Relaxed structures from a DFT study of Se on Zr's site at the I2 stacking fault on (0001) in Zr (P63/mmc)

They can include metastable forms and reference structures, such as a clean host or a free molecule. Learned potentials proposed many of the starting structures, and made any amorphous part.

A guest at one site (SeZr119), relaxed in r2SCAN:
120
Lattice="9.7341 -5.62 0 0 11.24 0 -1.6224 -0.9367 25.819" pbc="T T T"
Zr 6.49 -3.75 2.561
Zr 1.616 -0.936 2.581
Zr 4.863 -0.933 2.568
Zr 8.106 -0.941 2.567
Zr -0.002 1.868 2.581
Zr 3.239 1.87 2.561
Zr 6.491 1.87 2.567
Zr 1.623 4.679 2.568
Zr 4.865 4.687 2.567
Zr 8.113 4.684 2.582
Zr -0.002 7.496 2.561
Zr 3.238 7.491 2.567
Zr 4.86 -2.807 5.129
Zr 8.118 -2.816 5.148
Zr 3.238 -0.003 5.15
Zr 1.617 2.806 5.15
Zr 4.872 2.813 5.128
Zr 8.111 2.816 5.149
Zr -0.001 5.613 5.129
Zr 6.494 5.616 5.149
Zr 1.621 8.438 5.148
Zr 0 0 5.187
Zr 6.488 -0.001 5.154
Zr 3.243 5.619 5.154
Zr 6.455 -3.733 7.697
Zr 8.107 -0.975 7.728
Zr 4.829 -0.924 7.73
Zr 3.271 1.889 7.699
Zr 6.514 1.891 7.729
Zr 1.615 4.644 7.73
Zr 4.895 4.696 7.729
Zr -0.006 7.457 7.697
Zr 3.209 7.509 7.728
Zr 1.578 -0.917 7.768
Zr -0.005 1.825 7.768
Zr 8.146 4.703 7.767
Zr 8.138 -2.869 10.305
Zr 4.873 -2.818 10.299
Zr 3.169 -0.002 10.306
Zr 6.485 -0.001 10.296
Zr 1.582 2.745 10.306
Zr 4.853 2.802 10.3
Zr 8.144 2.869 10.307
Zr -0.004 5.629 10.299
Zr 3.241 5.617 10.296
Zr 6.556 5.618 10.307
Zr 1.585 8.482 10.305
Se -0.001 0 10.357
Zr 8.145 -4.697 12.845
Zr 1.599 0.923 12.848
Zr 0.005 9.402 12.845
Zr 3.304 -1.901 12.908
Zr 6.532 -1.883 12.875
Zr 4.842 0.915 12.874
Zr 8.112 0.979 12.873
Zr 3.213 3.736 12.874
Zr 6.439 3.718 12.91
Zr 0.006 3.812 12.908
Zr 4.904 6.535 12.873
Zr 1.636 6.599 12.875
Zr 6.516 -3.757 15.45
Zr 1.623 -0.933 15.448
Zr 0.003 1.872 15.448
Zr 8.122 4.689 15.448
Zr 0.004 7.522 15.45
Zr 4.879 -0.938 15.477
Zr 8.12 -0.923 15.478
Zr 3.231 1.865 15.451
Zr 6.486 1.871 15.477
Zr 1.627 4.695 15.477
Zr 4.863 4.681 15.477
Zr 3.261 7.494 15.478
Zr 8.116 -4.684 18.046
Zr 1.622 0.937 18.046
Zr 0.002 9.371 18.046
Zr 3.242 -1.869 18.066
Zr 6.49 -1.876 18.058
Zr 4.867 0.94 18.06
Zr 8.116 0.939 18.06
Zr 0.003 3.742 18.066
Zr 3.248 3.745 18.06
Zr 6.496 3.75 18.064
Zr 1.621 6.559 18.058
Zr 4.871 6.559 18.06
Zr 6.492 -3.747 20.632
Zr 1.622 -0.935 20.636
Zr 4.868 -0.936 20.638
Zr 8.114 -0.937 20.637
Zr 0.001 1.872 20.636
Zr 3.244 1.873 20.634
Zr 6.491 1.876 20.637
Zr 1.624 4.684 20.638
Zr 4.87 4.683 20.637
Zr 8.113 4.684 20.637
Zr 0.001 7.496 20.632
Zr 3.245 7.495 20.637
Zr 8.11 -4.686 23.22
Zr 3.243 -1.873 23.223
Zr 6.488 -1.876 23.221
Zr 1.621 0.936 23.218
Zr 4.866 0.936 23.221
Zr 8.111 0.936 23.219
Zr -0.001 3.745 23.223
Zr 3.244 3.746 23.221
Zr 6.489 3.746 23.226
Zr 1.62 6.557 23.221
Zr 4.866 6.557 23.219
Zr -0.003 9.366 23.22
Zr 6.492 -3.749 25.801
Zr -1.621 -0.936 25.809
Zr 1.621 -0.938 25.802
Zr 4.867 -0.937 25.804
Zr 8.111 -0.935 25.801
Zr -0.002 1.873 25.802
Zr 3.244 1.873 25.799
Zr 6.488 1.874 25.803
Zr 1.622 4.683 25.804
Zr 4.867 4.682 25.803
Zr -0.001 7.496 25.801
Zr 3.246 7.492 25.801

A guest at one site (SeZr119), relaxed in r2SCAN:
120
Lattice="9.7341 -5.62 0 0 11.24 0 -1.6224 -0.9367 25.819" pbc="T T T"
Zr 6.491 -3.746 2.573
Zr 1.636 -0.926 2.572
Zr 4.853 -0.924 2.57
Zr 8.118 -0.94 2.563
Zr 0.016 1.88 2.572
Zr 3.241 1.871 2.607
Zr 6.475 1.878 2.569
Zr 1.626 4.665 2.57
Zr 4.864 4.668 2.569
Zr 8.104 4.679 2.562
Zr 0.001 7.494 2.573
Zr 3.245 7.5 2.563
Zr 4.873 -2.767 5.132
Zr 8.148 -2.837 5.134
Zr -0.043 -0.025 5.118
Zr 6.531 -0.024 5.121
Zr 8.076 2.782 5.133
Zr 0.041 5.603 5.132
Zr 6.447 5.603 5.133
Zr 3.244 5.668 5.121
Zr 1.617 8.475 5.134
Zr 3.246 0.036 5.176
Zr 1.654 2.793 5.176
Zr 4.84 2.794 5.169
Zr 6.483 -3.75 7.706
Zr 8.147 -0.962 7.718
Zr 1.584 -0.896 7.72
Zr 4.896 -0.9 7.72
Zr 0.016 1.82 7.72
Zr 6.458 1.819 7.718
Zr 1.668 4.69 7.72
Zr 4.804 4.684 7.718
Zr 8.067 4.658 7.716
Zr -0.006 7.49 7.706
Zr 3.241 7.537 7.718
Se 3.245 1.874 7.774
Zr 4.875 -2.764 10.298
Zr 8.144 -2.85 10.295
Zr -0.069 -0.04 10.33
Zr 3.242 0.026 10.257
Zr 6.548 -0.04 10.332
Zr 1.644 2.795 10.257
Zr 4.836 2.792 10.258
Zr 8.068 2.77 10.294
Zr 0.044 5.603 10.298
Zr 6.433 5.602 10.294
Zr 3.24 5.691 10.332
Zr 1.604 8.478 10.295
Zr 1.629 0.94 12.842
Zr 4.866 0.939 12.844
Zr 3.246 3.744 12.844
Zr 8.1 -4.687 12.902
Zr 3.248 -1.855 12.855
Zr 6.506 -1.88 12.904
Zr 8.129 0.933 12.904
Zr 0.018 3.74 12.855
Zr 6.477 3.74 12.854
Zr 1.625 6.574 12.904
Zr 4.872 6.573 12.904
Zr -0.009 9.359 12.902
Zr 6.494 -3.744 15.494
Zr 1.626 -0.926 15.462
Zr 4.871 -0.928 15.463
Zr 8.126 -0.94 15.476
Zr 0.011 1.872 15.462
Zr 3.247 1.875 15.451
Zr 6.487 1.874 15.463
Zr 1.632 4.682 15.463
Zr 4.867 4.681 15.463
Zr 8.105 4.679 15.474
Zr 0.004 7.496 15.494
Zr 3.249 7.507 15.476
Zr 8.115 -4.683 18.067
Zr 3.244 -1.871 18.058
Zr 6.489 -1.871 18.069
Zr 1.623 0.937 18.061
Zr 4.867 0.938 18.058
Zr 8.11 0.937 18.068
Zr 0.002 3.745 18.058
Zr 3.246 3.747 18.058
Zr 6.489 3.746 18.061
Zr 1.624 6.555 18.069
Zr 4.866 6.555 18.068
Zr 0.002 9.37 18.067
Zr 6.491 -3.747 20.645
Zr 1.625 -0.935 20.641
Zr 4.867 -0.934 20.638
Zr 8.116 -0.937 20.642
Zr 0.003 1.875 20.641
Zr 3.247 1.875 20.64
Zr 6.489 1.873 20.64
Zr 1.625 4.682 20.638
Zr 4.866 4.683 20.64
Zr 8.113 4.684 20.64
Zr 0 7.495 20.645
Zr 3.246 7.497 20.642
Zr 8.113 -4.683 23.226
Zr 3.244 -1.873 23.224
Zr 6.487 -1.872 23.224
Zr 1.623 0.937 23.225
Zr 4.868 0.938 23.224
Zr 8.111 0.938 23.227
Zr 0 3.746 23.224
Zr 3.246 3.747 23.224
Zr 6.491 3.748 23.222
Zr 1.622 6.555 23.224
Zr 4.868 6.556 23.227
Zr 0.001 9.367 23.226
Zr 3.246 -3.745 25.805
Zr 6.492 -3.747 25.806
Zr -1.619 -0.935 25.804
Zr 1.623 -0.929 25.816
Zr 4.867 -0.935 25.804
Zr 0.007 1.871 25.816
Zr 3.24 1.871 25.816
Zr 6.491 1.874 25.806
Zr -1.62 4.684 25.805
Zr 1.623 4.683 25.804
Zr 4.868 4.684 25.806
Zr 0.001 7.495 25.806

A guest at one site (SeZr119), relaxed in r2SCAN:
120
Lattice="9.7341 -5.62 0 0 11.24 0 -1.6224 -0.9367 25.819" pbc="T T T"
Zr 3.244 0.041 0.002
Zr 1.657 2.789 0.002
Zr 4.832 2.79 0.004
Zr 6.488 -3.747 2.557
Zr 1.618 -0.869 2.557
Zr 4.869 -0.868 2.556
Zr 8.128 -0.947 2.557
Zr 0.056 1.836 2.557
Zr 6.431 1.836 2.556
Se 3.245 1.874 2.555
Zr 1.683 4.65 2.556
Zr 4.805 4.651 2.556
Zr 8.094 4.673 2.556
Zr -0.001 7.492 2.557
Zr 3.243 7.512 2.557
Zr 4.865 -2.756 5.111
Zr 8.156 -2.839 5.111
Zr -0.045 -0.026 5.149
Zr 3.243 0.041 5.104
Zr 1.657 2.788 5.104
Zr 4.828 2.788 5.103
Zr 8.063 2.781 5.112
Zr 0.046 5.592 5.111
Zr 6.439 5.592 5.112
Zr 1.619 8.483 5.111
Zr 6.53 -0.026 5.151
Zr 3.242 5.668 5.151
Zr 6.483 -3.749 7.685
Zr 1.63 -0.929 7.708
Zr 4.843 -0.929 7.71
Zr 8.112 -0.943 7.709
Zr 0.01 1.876 7.708
Zr 3.239 1.87 7.694
Zr 6.466 1.879 7.708
Zr 1.617 4.659 7.71
Zr 4.86 4.66 7.708
Zr 8.101 4.677 7.709
Zr -0.006 7.489 7.685
Zr 3.239 7.496 7.709
Zr 4.863 -2.822 10.29
Zr 8.099 -2.809 10.288
Zr 0.005 0.003 10.305
Zr 3.241 -0.001 10.292
Zr 6.475 0.002 10.304
Zr 1.62 2.807 10.292
Zr 4.86 2.806 10.292
Zr 8.114 2.81 10.289
Zr -0.013 5.623 10.29
Zr 3.239 5.607 10.304
Zr 6.491 5.622 10.289
Zr 1.617 8.418 10.288
Zr 8.114 -4.679 12.887
Zr 3.249 -1.873 12.885
Zr 6.495 -1.873 12.889
Zr 1.628 0.94 12.898
Zr 4.871 0.94 12.896
Zr 8.118 0.94 12.889
Zr 0.002 3.75 12.885
Zr 3.249 3.748 12.896
Zr 6.496 3.75 12.888
Zr 1.625 6.561 12.889
Zr 4.873 6.56 12.889
Zr 0.005 9.367 12.887
Zr 6.496 -3.745 15.483
Zr 1.63 -0.936 15.482
Zr 4.871 -0.935 15.479
Zr 8.118 -0.933 15.481
Zr 0.004 1.879 15.482
Zr 3.251 1.877 15.489
Zr 6.496 1.877 15.482
Zr 1.625 4.686 15.479
Zr 4.873 4.688 15.482
Zr 8.121 4.689 15.479
Zr 0.005 7.499 15.483
Zr 3.251 7.497 15.481
Zr 8.113 -4.682 18.074
Zr 3.247 -1.874 18.072
Zr 6.491 -1.871 18.072
Zr 1.623 0.937 18.074
Zr 4.871 0.938 18.074
Zr 8.114 0.939 18.077
Zr 0.001 3.749 18.072
Zr 3.248 3.749 18.074
Zr 6.493 3.749 18.07
Zr 1.625 6.557 18.072
Zr 4.87 6.557 18.077
Zr 0.002 9.367 18.074
Zr 4.868 -0.934 20.646
Zr 1.624 4.683 20.646
Zr 8.114 4.685 20.646
Zr 6.488 -3.745 20.653
Zr 1.623 -0.932 20.656
Zr 8.112 -0.933 20.653
Zr 0.004 1.872 20.656
Zr 3.242 1.872 20.657
Zr 6.494 1.874 20.653
Zr 4.87 4.686 20.653
Zr 0.001 7.491 20.653
Zr 3.248 7.492 20.653
Zr 8.124 -4.679 23.232
Zr 3.234 -1.864 23.231
Zr 6.501 -1.879 23.229
Zr 1.621 0.936 23.25
Zr 4.855 0.942 23.231
Zr 0.003 3.732 23.231
Zr 3.243 3.734 23.231
Zr 6.478 3.74 23.228
Zr 1.623 6.57 23.229
Zr 0.01 9.375 23.232
Zr 8.113 0.937 23.25
Zr 4.868 6.557 23.25
Zr 6.534 -3.774 25.813
Zr 3.247 -3.694 25.812
Zr 4.908 -0.96 25.778
Zr 6.446 1.846 25.812
Zr -1.576 4.659 25.812
Zr 1.623 4.731 25.778
Zr 4.822 4.659 25.812
Zr 8.07 4.659 25.777
Zr -0.001 7.546 25.813

A guest at one site (SeZr119), relaxed in r2SCAN:
120
Lattice="9.7341 -5.62 0 0 11.24 0 -1.6224 -0.9367 25.819" pbc="T T T"
Zr 8.11 -0.988 2.54
Zr 1.587 -0.918 2.533
Zr 4.822 -0.911 2.54
Zr -0.001 1.833 2.533
Zr 6.534 1.897 2.54
Zr 1.622 4.632 2.54
Zr 4.91 4.71 2.54
Zr 8.144 4.702 2.532
Zr 3.199 7.518 2.54
Zr 6.447 -3.722 2.575
Zr 3.287 1.898 2.576
Zr 0 7.445 2.575
Zr 4.855 -2.805 5.122
Zr 8.122 -2.819 5.119
Zr 0 0 5.1
Zr 3.23 -0.005 5.118
Zr 6.487 -0.001 5.101
Zr 1.611 2.8 5.118
Zr 4.878 2.816 5.122
Zr 8.113 2.822 5.118
Zr -0.002 5.607 5.122
Zr 3.242 5.619 5.101
Zr 6.501 5.615 5.118
Zr 1.619 8.443 5.119
Zr 6.486 -3.75 7.714
Zr 1.615 -0.938 7.701
Zr 4.866 -0.939 7.706
Zr 8.104 -0.936 7.707
Zr -0.005 1.867 7.701
Zr 3.238 1.87 7.712
Zr 6.483 1.867 7.707
Zr 1.62 4.684 7.706
Zr 4.858 4.681 7.707
Zr 8.111 4.683 7.699
Zr -0.004 7.492 7.714
Zr 3.241 7.486 7.707
Zr 4.864 -2.814 10.301
Zr 8.109 -2.811 10.302
Zr -0.006 -0.004 10.3
Zr 3.242 -0.005 10.298
Zr 6.485 -0.003 10.298
Zr 1.617 2.81 10.298
Zr 4.859 2.805 10.3
Zr 8.103 2.807 10.3
Zr -0.005 5.62 10.301
Zr 3.24 5.617 10.298
Zr 6.483 5.614 10.3
Zr 1.62 8.428 10.302
Zr 8.115 -4.68 12.895
Zr 3.25 -1.87 12.894
Zr 6.495 -1.869 12.895
Zr 1.625 0.938 12.89
Zr 4.871 0.938 12.894
Zr 8.117 0.941 12.893
Zr 0.005 3.75 12.894
Zr 3.248 3.75 12.894
Zr 6.494 3.749 12.897
Zr 1.629 6.559 12.895
Zr 4.873 6.559 12.893
Zr 0.005 9.368 12.895
Zr 6.492 -3.742 15.485
Zr 1.629 -0.933 15.484
Zr 4.871 -0.933 15.488
Zr 8.117 -0.934 15.485
Zr 0.007 1.877 15.484
Zr 3.25 1.876 15.484
Zr 6.492 1.872 15.485
Zr 1.628 4.685 15.488
Zr 4.867 4.686 15.485
Zr 8.116 4.686 15.484
Zr 0.005 7.493 15.485
Zr 3.249 7.497 15.485
Zr 8.113 -4.685 18.083
Zr 3.249 -1.872 18.081
Zr 6.489 -1.87 18.08
Zr 1.622 0.936 18.074
Zr 4.868 0.934 18.081
Zr 8.113 0.94 18.074
Zr 0.003 3.75 18.081
Zr 3.243 3.748 18.081
Zr 6.493 3.749 18.084
Zr 1.625 6.555 18.08
Zr 4.87 6.556 18.074
Zr -0.001 9.368 18.083
Zr 8.112 -0.949 20.649
Zr 3.257 1.88 20.649
Zr 3.234 7.5 20.649
Zr 6.501 -3.755 20.654
Zr 1.612 -0.94 20.653
Zr 4.868 -0.938 20.671
Zr -0.008 1.866 20.653
Zr 6.493 1.887 20.653
Zr 1.622 4.685 20.671
Zr 4.881 4.679 20.653
Zr 8.115 4.685 20.668
Zr -0.001 7.508 20.654
Zr 8.112 -4.724 23.244
Zr 6.487 -1.925 23.238
Zr 3.201 -1.846 23.237
Zr 8.112 0.889 23.203
Zr 1.665 0.961 23.203
Zr 4.913 0.961 23.238
Zr 0.001 3.695 23.237
Zr 3.289 3.774 23.238
Zr 6.525 3.767 23.244
Zr 1.577 6.581 23.238
Zr 4.826 6.581 23.203
Zr -0.035 9.388 23.244
Zr 6.487 -3.815 25.798
Zr 8.112 -0.957 25.796
Zr 1.564 -0.9 25.797
Zr 4.867 -0.937 25.796
Zr 0.003 1.805 25.797
Zr 3.263 1.884 25.797
Zr 6.551 1.906 25.797
Zr 1.622 4.683 25.796
Zr 4.926 4.721 25.797
Se 8.111 4.683 25.797
Zr -0.061 7.525 25.798
Zr 3.228 7.503 25.796
